Relaxed structures from a DFT study of interstitial H at the 1/2⟨110⟩ edge dislocation in Ni (Fm-3m)

They can include metastable forms and reference structures, such as a clean host or a free molecule. Learned potentials proposed many of the starting structures, and made any amorphous part.

The defect in the perfect supercell (HNi288, net moment 184.1 μB), relaxed in RPBE with the first 44 atoms held:
289
Lattice="20.1097 0 0 10.0548 18.4719 0 0 0 8.7077" pbc="T T T"
Ni 7.541 0 0
Ni 12.569 6.157 0
Ni 22.623 6.157 0
Ni 17.596 12.315 0
Ni 6.284 2.052 0.726
Ni 8.798 2.052 0.726
Ni 16.339 8.21 0.726
Ni 18.853 8.21 0.726
Ni 5.027 4.105 1.451
Ni 7.541 4.105 1.451
Ni 10.055 4.105 1.451
Ni 17.596 10.262 1.451
Ni 17.596 16.42 1.451
Ni 7.541 2.052 2.903
Ni 15.082 8.21 2.903
Ni 17.596 8.21 2.903
Ni 20.11 8.21 2.903
Ni 17.596 14.367 2.903
Ni 6.284 4.105 3.628
Ni 8.798 4.105 3.628
Ni 16.339 10.262 3.628
Ni 18.853 10.262 3.628
Ni 7.541 0 4.354
Ni 12.569 6.157 4.354
Ni 22.623 6.157 4.354
Ni 17.596 12.315 4.354
Ni 6.284 2.052 5.08
Ni 8.798 2.052 5.08
Ni 16.339 8.21 5.08
Ni 18.853 8.21 5.08
Ni 5.027 4.105 5.805
Ni 7.541 4.105 5.805
Ni 10.055 4.105 5.805
Ni 17.596 10.262 5.805
Ni 17.596 16.42 5.805
Ni 7.541 2.052 7.257
Ni 15.082 8.21 7.257
Ni 17.596 8.21 7.257
Ni 20.11 8.21 7.257
Ni 17.596 14.367 7.257
Ni 6.284 4.105 7.982
Ni 8.798 4.105 7.982
Ni 16.339 10.262 7.982
Ni 18.853 10.262 7.982
Ni 0.003 0.005 0.001
Ni 2.516 0.001 0
Ni 5.028 0 0
Ni 10.054 0 0
Ni 12.566 0.001 0
Ni 15.079 0.005 0.001
Ni 5.027 6.157 0
Ni 7.541 6.156 0.001
Ni 10.055 6.157 0
Ni 15.082 6.158 0
Ni 17.596 6.159 0
Ni 20.11 6.158 0
Ni 7.541 12.297 0.002
Ni 12.571 12.313 0
Ni 15.083 12.314 0
Ni 20.109 12.314 0
Ni 22.621 12.314 0
H 27.649 15.394 -0.001
Ni 1.258 2.054 0.726
Ni 3.771 2.053 0.726
Ni 11.311 2.053 0.726
Ni 13.824 2.055 0.726
Ni 16.338 2.058 0.725
Ni 18.854 2.058 0.725
Ni 6.284 8.207 0.727
Ni 8.798 8.207 0.727
Ni 11.312 8.209 0.726
Ni 13.825 8.21 0.726
Ni 21.367 8.21 0.726
Ni 23.88 8.209 0.726
Ni 8.823 14.347 0.739
Ni 26.369 14.347 0.739
Ni 11.319 14.367 0.725
Ni 13.828 14.367 0.726
Ni 16.34 14.367 0.726
Ni 18.852 14.367 0.726
Ni 21.363 14.367 0.726
Ni 23.873 14.368 0.725
Ni 2.514 4.106 1.451
Ni 12.568 4.106 1.451
Ni 15.082 4.107 1.451
Ni 17.596 4.108 1.45
Ni 20.11 4.107 1.451
Ni 7.541 10.257 1.454
Ni 10.055 10.26 1.452
Ni 12.569 10.262 1.451
Ni 15.082 10.262 1.451
Ni 20.109 10.262 1.451
Ni 22.623 10.262 1.451
Ni 25.137 10.26 1.452
Ni 10.07 16.425 1.458
Ni 12.574 16.421 1.452
Ni 15.084 16.42 1.452
Ni 20.108 16.42 1.452
Ni 22.617 16.421 1.452
Ni 25.122 16.426 1.457
Ni 27.651 16.44 1.477
Ni 1.261 0.003 2.178
Ni 3.772 0.001 2.178
Ni 6.285 0 2.177
Ni 8.797 0 2.177
Ni 11.31 0.001 2.177
Ni 13.822 0.003 2.178
Ni 16.335 0.006 2.175
Ni 18.856 0.006 2.175
Ni 3.77 6.157 2.177
Ni 6.284 6.157 2.177
Ni 8.798 6.157 2.177
Ni 11.312 6.157 2.177
Ni 13.825 6.158 2.177
Ni 16.339 6.159 2.176
Ni 18.853 6.159 2.176
Ni 21.367 6.158 2.177
Ni 8.797 12.31 2.181
Ni 11.312 12.315 2.177
Ni 13.826 12.314 2.176
Ni 16.34 12.314 2.177
Ni 18.852 12.314 2.177
Ni 21.366 12.314 2.176
Ni 23.88 12.315 2.177
Ni 26.394 12.309 2.181
Ni 2.515 2.054 2.903
Ni 5.028 2.053 2.903
Ni 10.054 2.053 2.903
Ni 12.567 2.054 2.903
Ni 15.081 2.055 2.902
Ni 17.596 2.056 2.901
Ni 20.111 2.055 2.902
Ni 5.027 8.209 2.903
Ni 7.541 8.208 2.904
Ni 10.055 8.209 2.903
Ni 12.569 8.21 2.903
Ni 22.623 8.21 2.903
Ni 10.059 14.367 2.906
Ni 12.572 14.367 2.902
Ni 15.084 14.367 2.902
Ni 20.108 14.367 2.902
Ni 22.62 14.367 2.902
Ni 25.133 14.367 2.906
Ni 27.651 14.361 2.918
Ni 3.771 4.105 3.628
Ni 11.311 4.105 3.628
Ni 13.825 4.106 3.628
Ni 16.339 4.107 3.627
Ni 18.853 4.107 3.627
Ni 21.367 4.106 3.628
Ni 6.284 10.26 3.63
Ni 8.798 10.26 3.63
Ni 11.312 10.261 3.628
Ni 13.826 10.262 3.628
Ni 21.366 10.262 3.628
Ni 23.88 10.261 3.628
Ni 11.316 16.421 3.629
Ni 13.828 16.42 3.629
Ni 16.34 16.42 3.628
Ni 18.852 16.42 3.628
Ni 21.364 16.42 3.628
Ni 23.875 16.421 3.629
Ni 26.389 16.42 3.628
Ni 28.912 16.42 3.628
Ni 17.596 0.003 4.348
Ni 0.002 0.002 4.353
Ni 2.515 0.001 4.355
Ni 5.028 0 4.354
Ni 10.054 0 4.354
Ni 12.567 0.001 4.354
Ni 15.08 0.002 4.352
Ni 5.027 6.157 4.354
Ni 7.541 6.156 4.354
Ni 10.055 6.157 4.354
Ni 15.082 6.158 4.354
Ni 17.596 6.159 4.353
Ni 20.11 6.158 4.354
Ni 7.541 12.312 4.359
Ni 10.057 12.313 4.355
Ni 12.57 12.314 4.353
Ni 15.083 12.314 4.353
Ni 20.109 12.314 4.353
Ni 22.622 12.314 4.353
Ni 25.135 12.313 4.355
Ni 1.257 2.053 5.079
Ni 3.771 2.053 5.08
Ni 11.311 2.053 5.08
Ni 13.825 2.053 5.079
Ni 16.339 2.055 5.077
Ni 18.853 2.054 5.077
Ni 6.284 8.208 5.08
Ni 8.798 8.208 5.08
Ni 11.312 8.209 5.08
Ni 13.826 8.209 5.08
Ni 21.366 8.209 5.08
Ni 23.88 8.209 5.08
Ni 8.803 14.367 5.079
Ni 11.317 14.366 5.078
Ni 13.828 14.367 5.079
Ni 16.34 14.367 5.08
Ni 18.852 14.367 5.079
Ni 21.364 14.367 5.079
Ni 23.875 14.366 5.078
Ni 26.389 14.367 5.079
Ni 2.514 4.105 5.805
Ni 12.569 4.105 5.805
Ni 15.082 4.106 5.804
Ni 17.596 4.107 5.804
Ni 20.11 4.106 5.804
Ni 7.541 10.259 5.807
Ni 10.056 10.259 5.806
Ni 12.57 10.261 5.805
Ni 15.083 10.262 5.805
Ni 20.109 10.262 5.805
Ni 22.622 10.261 5.805
Ni 25.136 10.259 5.806
Ni 10.059 16.419 5.801
Ni 12.572 16.42 5.805
Ni 15.084 16.42 5.805
Ni 20.108 16.42 5.805
Ni 22.62 16.42 5.805
Ni 25.133 16.419 5.801
Ni 27.651 16.425 5.789
Ni 1.257 0 6.531
Ni 3.771 0 6.531
Ni 6.284 0 6.531
Ni 8.798 0 6.531
Ni 11.311 0 6.531
Ni 13.825 0 6.531
Ni 16.34 0.005 6.526
Ni 18.852 0.005 6.526
Ni 3.77 6.157 6.531
Ni 6.284 6.156 6.531
Ni 8.798 6.156 6.531
Ni 11.312 6.157 6.531
Ni 13.826 6.157 6.531
Ni 16.339 6.158 6.53
Ni 18.853 6.158 6.53
Ni 21.366 6.157 6.531
Ni 8.802 12.309 6.532
Ni 11.316 12.311 6.53
Ni 13.828 12.314 6.53
Ni 16.34 12.314 6.531
Ni 18.852 12.314 6.531
Ni 21.364 12.314 6.53
Ni 23.876 12.311 6.53
Ni 26.39 12.309 6.532
Ni 27.651 14.346 7.231
Ni 10.07 14.361 7.25
Ni 2.514 2.053 7.256
Ni 5.027 2.053 7.257
Ni 10.055 2.053 7.257
Ni 12.568 2.053 7.256
Ni 15.082 2.055 7.255
Ni 17.596 2.058 7.254
Ni 20.11 2.054 7.255
Ni 5.027 8.208 7.257
Ni 7.541 8.207 7.257
Ni 10.055 8.208 7.257
Ni 12.569 8.209 7.257
Ni 22.623 8.209 7.257
Ni 12.574 14.366 7.256
Ni 15.084 14.367 7.256
Ni 20.108 14.367 7.256
Ni 22.617 14.366 7.256
Ni 25.121 14.36 7.25
Ni 3.77 4.105 7.982
Ni 11.312 4.105 7.982
Ni 13.825 4.106 7.982
Ni 16.339 4.107 7.981
Ni 18.853 4.107 7.981
Ni 21.367 4.106 7.982
Ni 6.283 10.257 7.983
Ni 8.799 10.257 7.983
Ni 11.313 10.26 7.982
Ni 13.826 10.262 7.982
Ni 21.366 10.262 7.982
Ni 23.879 10.26 7.982
Ni 11.319 16.419 7.982
Ni 13.828 16.42 7.982
Ni 16.34 16.42 7.982
Ni 18.852 16.42 7.982
Ni 21.363 16.42 7.982
Ni 23.873 16.419 7.982
Ni 26.369 16.44 7.967
Ni 28.932 16.439 7.967
Ni 17.596 0.018 8.706
Ni 10.058 12.309 8.707
Ni 25.134 12.309 8.706

The defect in the perfect supercell (HNi288, net moment 184 μB), relaxed in RPBE with the first 48 atoms held:
289
Lattice="20.1097 0 0 10.0548 18.4719 0 0 0 8.7077" pbc="T T T"
Ni 7.541 0 0
Ni 12.569 6.157 0
Ni 15.082 6.157 0
Ni 20.11 6.157 0
Ni 22.623 6.157 0
Ni 17.596 12.315 0
Ni 6.284 2.052 0.726
Ni 8.798 2.052 0.726
Ni 16.339 8.21 0.726
Ni 18.853 8.21 0.726
Ni 5.027 4.105 1.451
Ni 7.541 4.105 1.451
Ni 10.055 4.105 1.451
Ni 17.596 10.262 1.451
Ni 17.596 16.42 1.451
Ni 13.825 6.157 2.177
Ni 21.367 6.157 2.177
Ni 7.541 2.052 2.903
Ni 15.082 8.21 2.903
Ni 17.596 8.21 2.903
Ni 20.11 8.21 2.903
Ni 17.596 14.367 2.903
Ni 6.284 4.105 3.628
Ni 8.798 4.105 3.628
Ni 7.541 0 4.354
Ni 12.569 6.157 4.354
Ni 15.082 6.157 4.354
Ni 20.11 6.157 4.354
Ni 22.623 6.157 4.354
Ni 17.596 12.315 4.354
Ni 6.284 2.052 5.08
Ni 8.798 2.052 5.08
Ni 16.339 8.21 5.08
Ni 18.853 8.21 5.08
Ni 5.027 4.105 5.805
Ni 7.541 4.105 5.805
Ni 10.055 4.105 5.805
Ni 17.596 10.262 5.805
Ni 17.596 16.42 5.805
Ni 13.825 6.157 6.531
Ni 21.367 6.157 6.531
Ni 7.541 2.052 7.257
Ni 15.082 8.21 7.257
Ni 17.596 8.21 7.257
Ni 20.11 8.21 7.257
Ni 17.596 14.367 7.257
Ni 6.284 4.105 7.982
Ni 8.798 4.105 7.982
Ni 0.004 0.004 0
Ni 2.516 0.002 0.001
Ni 5.028 0.001 0.001
Ni 10.054 0.001 0.001
Ni 12.566 0.001 0.001
Ni 15.079 0.004 0
Ni 5.027 6.157 0.001
Ni 7.541 6.156 0.001
Ni 10.055 6.157 0.001
Ni 17.596 6.159 0
Ni 7.541 12.301 0.015
Ni 10.055 12.314 0.002
Ni 15.084 12.314 -0.001
Ni 20.108 12.314 -0.001
Ni 25.137 12.314 0.002
Ni 1.258 2.054 0.726
Ni 3.771 2.053 0.726
Ni 11.311 2.053 0.726
Ni 13.824 2.054 0.726
Ni 16.338 2.055 0.724
Ni 18.853 2.055 0.724
Ni 6.284 8.207 0.728
Ni 8.798 8.207 0.728
Ni 11.312 8.209 0.726
Ni 13.826 8.209 0.726
Ni 21.366 8.209 0.726
Ni 23.88 8.209 0.726
Ni 8.807 14.366 0.74
Ni 11.319 14.367 0.725
Ni 13.829 14.367 0.725
Ni 16.34 14.367 0.726
Ni 18.852 14.367 0.726
Ni 21.363 14.367 0.725
Ni 23.873 14.367 0.724
Ni 26.385 14.366 0.74
Ni 17.596 4.108 1.449
Ni 25.132 16.421 1.45
Ni 27.651 16.42 1.447
Ni 2.514 4.105 1.452
Ni 12.568 4.105 1.451
Ni 15.082 4.106 1.451
Ni 20.11 4.106 1.451
Ni 7.541 10.257 1.457
Ni 10.056 10.26 1.453
Ni 12.57 10.261 1.451
Ni 15.083 10.261 1.451
Ni 20.109 10.262 1.451
Ni 22.622 10.26 1.45
Ni 25.136 10.26 1.453
Ni 10.06 16.421 1.45
Ni 12.572 16.421 1.452
Ni 15.084 16.42 1.452
Ni 20.108 16.42 1.452
Ni 22.62 16.42 1.452
Ni 1.258 0.001 2.178
Ni 3.772 0.001 2.178
Ni 6.285 0 2.177
Ni 8.797 0 2.177
Ni 11.311 0.001 2.177
Ni 13.824 0.001 2.177
Ni 16.339 0.003 2.172
Ni 18.853 0.003 2.172
Ni 3.77 6.156 2.177
Ni 6.284 6.156 2.178
Ni 8.798 6.156 2.178
Ni 11.312 6.156 2.177
Ni 16.339 6.159 2.176
Ni 18.853 6.159 2.176
Ni 8.801 12.311 2.184
Ni 11.318 12.311 2.175
Ni 13.829 12.313 2.176
Ni 16.34 12.314 2.176
Ni 18.852 12.314 2.176
Ni 21.363 12.313 2.175
Ni 23.874 12.311 2.175
Ni 26.391 12.311 2.184
Ni 2.514 2.053 2.903
Ni 5.028 2.053 2.903
Ni 10.054 2.053 2.903
Ni 12.568 2.053 2.903
Ni 15.082 2.054 2.901
Ni 17.596 2.058 2.898
Ni 20.11 2.054 2.901
Ni 5.027 8.207 2.904
Ni 7.541 8.206 2.905
Ni 10.056 8.207 2.903
Ni 12.57 8.208 2.902
Ni 22.622 8.208 2.902
Ni 10.07 14.365 2.894
Ni 12.576 14.366 2.901
Ni 15.085 14.367 2.902
Ni 20.107 14.367 2.902
Ni 22.615 14.366 2.9
Ni 25.122 14.365 2.893
Ni 27.651 14.366 2.896
Ni 3.77 4.104 3.628
Ni 11.312 4.104 3.628
Ni 13.825 4.105 3.628
Ni 16.339 4.108 3.626
Ni 18.853 4.108 3.627
Ni 21.367 4.105 3.628
Ni 6.283 10.256 3.631
Ni 8.8 10.256 3.631
Ni 11.316 10.257 3.627
Ni 13.827 10.261 3.628
Ni 16.34 10.262 3.628
Ni 18.852 10.262 3.628
Ni 21.365 10.261 3.627
Ni 23.876 10.257 3.627
Ni 11.314 16.419 3.629
Ni 13.828 16.42 3.629
Ni 16.34 16.42 3.628
Ni 18.852 16.42 3.628
Ni 21.364 16.42 3.628
Ni 23.877 16.419 3.628
Ni 26.389 16.426 3.617
Ni 28.912 16.427 3.617
Ni 17.596 0.018 4.344
Ni 0 0.002 4.353
Ni 2.514 0 4.354
Ni 5.028 0 4.354
Ni 10.054 0 4.354
Ni 12.568 0 4.354
Ni 15.082 0.002 4.353
Ni 5.027 6.156 4.354
Ni 7.541 6.155 4.355
Ni 10.055 6.156 4.354
Ni 17.596 6.159 4.353
Ni 7.541 12.3 4.354
Ni 10.068 12.3 4.351
Ni 12.575 12.312 4.353
Ni 15.085 12.314 4.353
Ni 20.107 12.314 4.353
Ni 22.617 12.311 4.352
Ni 25.124 12.3 4.35
Ni 8.869 14.338 5.042
Ni 26.323 14.338 5.042
Ni 1.258 2.054 5.079
Ni 3.771 2.053 5.08
Ni 11.311 2.053 5.08
Ni 13.825 2.054 5.079
Ni 16.338 2.06 5.077
Ni 18.854 2.06 5.078
Ni 6.284 8.206 5.081
Ni 8.798 8.206 5.081
Ni 11.313 8.208 5.08
Ni 13.826 8.209 5.08
Ni 21.366 8.209 5.08
Ni 23.88 8.208 5.08
Ni 11.333 14.365 5.079
Ni 13.833 14.367 5.079
Ni 16.341 14.367 5.08
Ni 18.851 14.367 5.08
Ni 21.359 14.367 5.079
Ni 23.859 14.365 5.079
Ni 2.514 4.105 5.805
Ni 12.568 4.105 5.805
Ni 15.082 4.107 5.805
Ni 17.596 4.109 5.804
Ni 20.11 4.107 5.805
Ni 7.541 10.256 5.808
Ni 10.057 10.257 5.806
Ni 12.57 10.261 5.806
Ni 15.083 10.262 5.805
Ni 20.109 10.262 5.805
Ni 22.622 10.261 5.805
Ni 25.135 10.257 5.806
H 27.65 14.881 5.805
Ni 10.068 16.427 5.807
Ni 12.574 16.421 5.806
Ni 15.085 16.42 5.806
Ni 20.107 16.42 5.806
Ni 22.617 16.421 5.806
Ni 25.124 16.427 5.807
Ni 27.651 16.506 5.804
Ni 1.261 0.004 6.532
Ni 3.772 0.001 6.531
Ni 6.285 0 6.531
Ni 8.797 0 6.531
Ni 11.31 0.001 6.531
Ni 13.822 0.004 6.532
Ni 16.332 0.018 6.533
Ni 18.86 0.018 6.533
Ni 3.77 6.157 6.531
Ni 6.284 6.156 6.532
Ni 8.798 6.156 6.532
Ni 11.312 6.157 6.531
Ni 16.339 6.159 6.531
Ni 18.853 6.159 6.531
Ni 8.803 12.3 6.536
Ni 11.314 12.314 6.531
Ni 13.828 12.314 6.531
Ni 16.34 12.314 6.531
Ni 18.852 12.314 6.531
Ni 21.364 12.314 6.53
Ni 23.878 12.314 6.53
Ni 26.39 12.3 6.535
Ni 2.515 2.054 7.257
Ni 5.028 2.053 7.257
Ni 10.054 2.053 7.257
Ni 12.567 2.054 7.257
Ni 15.079 2.059 7.257
Ni 17.596 2.061 7.256
Ni 20.113 2.059 7.257
Ni 5.027 8.208 7.258
Ni 7.541 8.206 7.258
Ni 10.055 8.208 7.258
Ni 12.569 8.21 7.257
Ni 22.623 8.21 7.257
Ni 27.651 14.338 7.336
Ni 10.068 14.367 7.263
Ni 12.575 14.368 7.256
Ni 15.085 14.367 7.257
Ni 20.107 14.367 7.256
Ni 22.617 14.368 7.256
Ni 25.124 14.367 7.263
Ni 3.771 4.105 7.982
Ni 11.311 4.105 7.982
Ni 13.824 4.107 7.982
Ni 16.339 4.108 7.981
Ni 18.853 4.108 7.981
Ni 21.368 4.107 7.982
Ni 6.284 10.257 7.986
Ni 8.798 10.257 7.986
Ni 11.312 10.262 7.983
Ni 13.826 10.262 7.982
Ni 16.34 10.262 7.982
Ni 18.852 10.262 7.982
Ni 21.366 10.262 7.982
Ni 23.88 10.262 7.983
Ni 11.317 16.422 7.983
Ni 13.829 16.421 7.983
Ni 16.34 16.42 7.982
Ni 18.852 16.42 7.982
Ni 21.363 16.421 7.983
Ni 23.875 16.422 7.983
Ni 26.385 16.427 7.988
Ni 28.916 16.427 7.988
Ni 17.596 0.003 8.704
Ni 12.571 12.314 8.707
Ni 22.621 12.314 8.707
